Relaxed structures: I4/m Hf5Te4(110) on Pm-3m HfRu(110)

3 cells of Hf5Te4(110) on 6 of HfRu(110), with [1-13] along [2-21]; the film is strained by +4.6% and −1.5% in the plane and −0.7% along its normal. The learned potential PET-MAD placed the film on the substrate, for up to three pairs of terminations. DFT then relaxed up to 6 Å on each side of the interface, with the rest of the substrate held and the rest of the film rigid, and the same atoms of each slab alone.

The interface (66 Hf, 36 Ru and 24 Te atoms), relaxed in r2SCAN+rVV10:
126
Lattice="3.2194 9.1059 0 -9.6583 0 0 0 0 40.32" pbc="T T F"
Hf -6.434 2.275 7.03
Hf -3.214 2.275 7.03
Hf 0.005 2.275 7.03
Hf -6.434 6.828 7.03
Hf -3.214 6.828 7.03
Hf 0.005 6.828 7.03
Ru -8.043 4.545 7.253
Ru -4.824 4.545 7.253
Ru -1.604 4.545 7.253
Ru -4.824 9.098 7.253
Ru -1.604 9.098 7.253
Ru 1.615 9.098 7.253
Hf -6.435 4.551 9.322
Hf -3.216 4.551 9.322
Hf 0.004 4.551 9.322
Hf -6.435 9.104 9.322
Hf -3.216 9.104 9.322
Hf 0.004 9.104 9.322
Ru -8.048 2.274 9.37
Ru -4.829 2.274 9.37
Ru -1.609 2.274 9.37
Ru -4.829 6.827 9.37
Ru -1.609 6.827 9.37
Ru 1.61 6.827 9.37
Ru -8.049 0 11.656
Ru -4.829 0 11.656
Ru -1.61 0 11.656
Hf -6.439 2.276 11.656
Hf -3.219 2.276 11.656
Hf 0 2.276 11.656
Ru -4.829 4.553 11.656
Ru -1.61 4.553 11.656
Ru 1.61 4.553 11.656
Hf -6.439 6.829 11.656
Hf -3.219 6.829 11.656
Hf 0 6.829 11.656
Hf -6.441 0 13.929
Ru -8.044 2.282 13.919
Ru -4.832 2.276 13.93
Ru -1.614 2.27 13.92
Hf -3.222 4.549 13.915
Hf -6.443 4.564 13.932
Hf 0.001 4.556 13.923
Ru -4.833 6.828 13.934
Ru -1.61 6.83 13.92
Ru 1.613 6.83 13.922
Hf -6.439 9.097 13.92
Hf 0.004 9.099 13.917
Ru -8.061 0.024 16.203
Hf -0.007 2.246 16.189
Hf -6.435 2.3 16.23
Hf -3.231 2.265 16.207
Ru -4.833 4.535 16.233
Ru -1.636 4.548 16.179
Ru 1.602 4.569 16.21
Hf -3.225 6.798 16.206
Hf 0.011 6.84 16.224
Ru -1.589 9.097 16.198
Ru 1.622 9.09 16.219
Hf -6.443 6.855 16.264
Ru -1.563 2.247 18.325
Ru -8.05 2.308 18.404
Hf -0.064 4.534 18.403
Ru -4.828 6.789 18.353
Ru -1.633 6.868 18.393
Hf -3.2 9.096 18.39
Hf -3.16 0.006 18.498
Ru -4.857 2.242 18.505
Hf -3.288 4.482 18.517
Ru 1.593 6.791 18.48
Hf -6.454 4.598 18.569
Hf -6.417 9.091 18.66
Te -0.114 2.349 20.711
Hf -6.752 2.109 20.831
Te -1.832 5.578 20.825
Te -4.446 8.217 20.852
Hf -1.563 8.458 21.004
Hf 1.062 5.062 21.065
Te 1.417 7.947 21.246
Te -3.833 1.992 21.467
Te -5.844 4.904 21.57
Hf -9.375 0.349 22.784
Hf -1.713 3.443 22.884
Hf -3.742 6.399 22.916
Hf -6.08 0.462 23.347
Hf -8.105 3.298 23.334
Hf -0.597 6.481 23.328
Hf -2.818 0.348 23.708
Hf -7.158 6.422 23.665
Hf -4.884 3.399 23.792
Te -4.956 7.968 25.001
Te -0.63 1.876 25.053
Te -2.742 4.92 25.138
Hf -7.433 1.626 25.713
Hf 0.079 4.662 25.713
Hf -2.067 7.697 25.713
Te -4.518 1.416 25.826
Te -6.665 4.452 25.826
Te 0.847 7.487 25.826
Te -8.534 0.85 28.286
Te -1.022 3.885 28.286
Te -3.168 6.92 28.286
Hf -5.619 0.637 28.402
Hf -7.765 3.672 28.402
Hf -0.253 6.708 28.402
Te -2.761 0.367 29.063
Te -4.907 3.402 29.063
Te -7.054 6.437 29.063
Hf -0.598 1.907 30.369
Hf -2.744 4.942 30.369
Hf -4.891 7.978 30.369
Hf -7.063 1.891 30.733
Hf 0.449 4.926 30.733
Hf -1.697 7.961 30.733
Hf -3.863 1.87 31.291
Hf -6.01 4.905 31.291
Hf 1.503 7.94 31.291
Te -9.26 0.333 32.622
Te -1.748 3.368 32.622
Te -3.895 6.403 32.622
Hf -6.398 0.08 32.895
Hf -8.544 3.116 32.895
Hf -1.032 6.151 32.895
Te -5.684 2.859 33.33
Te 1.828 5.894 33.33
Te -0.318 8.93 33.33

The strained slab of I4/m Hf5Te4(110) alone (30 Hf and 24 Te atoms), relaxed in r2SCAN+rVV10:
54
Lattice="3.2194 9.1059 0 -9.6583 0 0 0 0 25.6" pbc="T T F"
Te 0.082 2.388 6.533
Te -2.064 5.423 6.533
Te -4.211 8.459 6.533
Hf -6.724 2.128 6.973
Hf 0.788 5.163 6.973
Hf -1.359 8.199 6.973
Te -3.864 1.875 7.263
Te -6.01 4.91 7.263
Te 1.502 7.945 7.263
Hf -9.253 0.34 8.577
Hf -1.741 3.375 8.577
Hf -3.887 6.41 8.577
Hf -6.026 0.345 9.13
Hf -8.172 3.38 9.13
Hf -0.66 6.415 9.13
Hf -2.804 0.348 9.503
Hf -4.951 3.383 9.503
Hf -7.097 6.419 9.503
Te -0.648 1.871 10.791
Te -2.794 4.906 10.791
Te -4.94 7.942 10.791
Hf -7.456 1.608 11.463
Hf 0.056 4.643 11.463
Hf -2.091 7.679 11.463
Te -4.542 1.398 11.576
Te -6.689 4.433 11.576
Te 0.824 7.469 11.576
Te -8.557 0.832 14.036
Te -1.046 3.867 14.036
Te -3.192 6.902 14.036
Hf -5.642 0.619 14.153
Hf -7.789 3.654 14.153
Hf -0.277 6.69 14.153
Te -2.785 0.348 14.813
Te -4.931 3.384 14.813
Te -7.078 6.419 14.813
Hf -0.622 1.889 16.119
Hf -2.768 4.924 16.119
Hf -4.914 7.959 16.119
Hf -7.086 1.872 16.483
Hf 0.425 4.908 16.483
Hf -1.721 7.943 16.483
Hf -3.887 1.852 17.041
Hf -6.033 4.887 17.041
Hf 1.479 7.922 17.041
Te -9.284 0.314 18.372
Te -1.772 3.35 18.372
Te -3.918 6.385 18.372
Hf -6.422 0.062 18.645
Hf 1.09 3.097 18.645
Hf -1.056 6.133 18.645
Te -5.708 2.841 19.08
Te 1.804 5.876 19.08
Te -0.342 8.912 19.08
